Relaxed point defects in Ba9Ge4O (I4/m)

Each is one defect in a periodic cell, named by the atoms that it adds and removes. Nearby atoms may have rearranged, and its site needn't be the most stable one. Unless it was free, the lattice is the bulk crystal's, which may come from another functional.

Ba in place of one Ge atom (Ba37Ge15O4, charge +5, atomic moments summing to 0.2 μB), relaxed in r2SCAN:
56
Lattice="0 0 11.1823 0 -13.4907 0 13.4907 0 0" pbc="T T T"
Ge 12.19 -10.335 0.004
Ba 11.682 -4.585 0.03
Ba 6.154 -0.977 0.043
Ba 13.186 -0.085 0.014
Ba 5.293 -9.272 0.067
Ba 9.012 -8.135 0.131
Ba 1.326 -11.175 2.413
Ge 5.162 -3.302 2.487
Ge 7.925 -10.074 2.747
Ba 11.621 -8.38 2.73
Ge 3.325 -8.177 2.742
Ba 5.049 -11.639 2.802
Ba 6.583 -6.709 2.836
Ge 9.951 -5.457 2.78
Ba 8.465 -2.177 2.819
O 13.403 -0.026 2.828
Ba 11.018 -12.139 2.857
Ba 2.029 -5.178 2.926
Ba 12.116 -2.37 3.202
Ba 2.333 -1.169 3.327
Ba 8.99 -8.315 5.426
Ba 5.226 -9.044 5.54
Ba 5.342 -1.527 5.536
Ba 13.34 -13.11 5.59
Ge 3.272 -12.286 5.595
Ba 8.524 -11.894 5.585
Ge 11.993 -10.106 5.576
Ba 1.577 -8.925 5.583
O 6.642 -6.716 5.601
Ba 11.948 -5.357 5.571
Ba 8.277 -4.567 5.628
Ge 1.167 -3.428 5.574
Ge 10.067 -1.307 5.577
Ba 4.406 -5.255 5.875
Ba 2.358 -1.177 7.833
Ba 12.073 -2.332 8.025
O 13.419 -13.483 8.332
Ba 11.021 -12.133 8.327
Ba 6.82 -6.97 8.349
Ba 1.672 -5.196 8.322
Ba 8.412 -2.085 8.342
Ba 5.049 -11.557 8.378
Ge 8.018 -10.1 8.388
Ba 11.417 -8.431 8.408
Ge 3.365 -8.026 8.375
Ge 10.047 -5.403 8.426
Ge 5.162 -3.257 8.636
Ba 1.29 -11.183 8.741
Ba 4.496 -5.664 11.006
Ba 1.356 -8.257 11.149
Ba 8.003 -4.485 11.13
Ge 3.319 -12.578 11.153
Ba 8.895 -11.729 11.178
O 6.694 -6.879 11.167
Ba 3.089 -2.352 11.163
Ge 10.054 -1.409 11.16

Ba in place of one Ge atom (Ba37Ge15O4, charge -1, atomic moments summing to 0.4 μB), relaxed in r2SCAN:
56
Lattice="0 0 11.1823 0 -13.4907 0 13.4907 0 0" pbc="T T T"
Ge 3.21 -12.318 0.007
Ba 8.703 -12.01 0.017
Ge 12.176 -10.147 0.006
Ba 5.251 -9.233 0.023
Ba 1.463 -8.261 0.006
Ba 5.183 -1.426 0.049
Ba 4.554 -5.503 0.071
Ba 1.446 -11.074 2.622
O 13.453 -13.391 2.813
Ba 11.15 -11.927 2.839
Ba 5.215 -11.67 2.796
Ge 8.102 -10.064 2.773
Ge 3.511 -8.169 2.782
Ba 11.582 -8.22 2.757
Ba 6.821 -6.874 2.807
Ge 5.293 -3.501 2.756
Ba 8.335 -2.032 2.771
Ge 9.95 -5.34 2.85
Ba 12.016 -2.286 2.899
Ba 2.311 -1.247 3.049
Ba 1.967 -5.245 3.072
Ba 4.52 -5.32 5.532
Ba 13.39 -13.306 5.585
Ge 3.291 -12.231 5.586
Ba 8.611 -11.9 5.587
Ge 12.084 -10.113 5.609
Ba 5.301 -9.129 5.586
Ba 1.65 -8.833 5.56
Ba 9.083 -8.236 5.645
O 6.738 -6.793 5.593
Ba 11.998 -4.915 5.619
Ba 8.223 -4.461 5.599
Ge 1.29 -3.108 5.597
Ba 4.87 -1.71 5.589
Ge 10.109 -1.316 5.61
Ba 2.364 -1.14 8.049
Ba 2.056 -5.38 8.08
Ba 12.04 -2.272 8.243
O 13.449 -13.392 8.369
Ba 11.109 -11.93 8.355
Ba 5.12 -11.59 8.382
Ge 8.043 -10.113 8.38
Ge 3.517 -8.269 8.375
Ba 11.716 -8.142 8.398
Ba 6.71 -6.84 8.378
Ge 9.863 -5.404 8.365
Ba 8.295 -2.03 8.426
Ba 1.409 -11.047 8.541
Ge 5.161 -3.453 8.511
Ba 1.649 -3.279 11.017
Ba 9.02 -8.329 11.101
Ba 11.693 -4.826 11.132
Ba 13.341 -13.309 11.171
O 6.756 -6.861 11.178
Ba 8.14 -4.483 11.176
Ge 10.323 -1.465 11.153
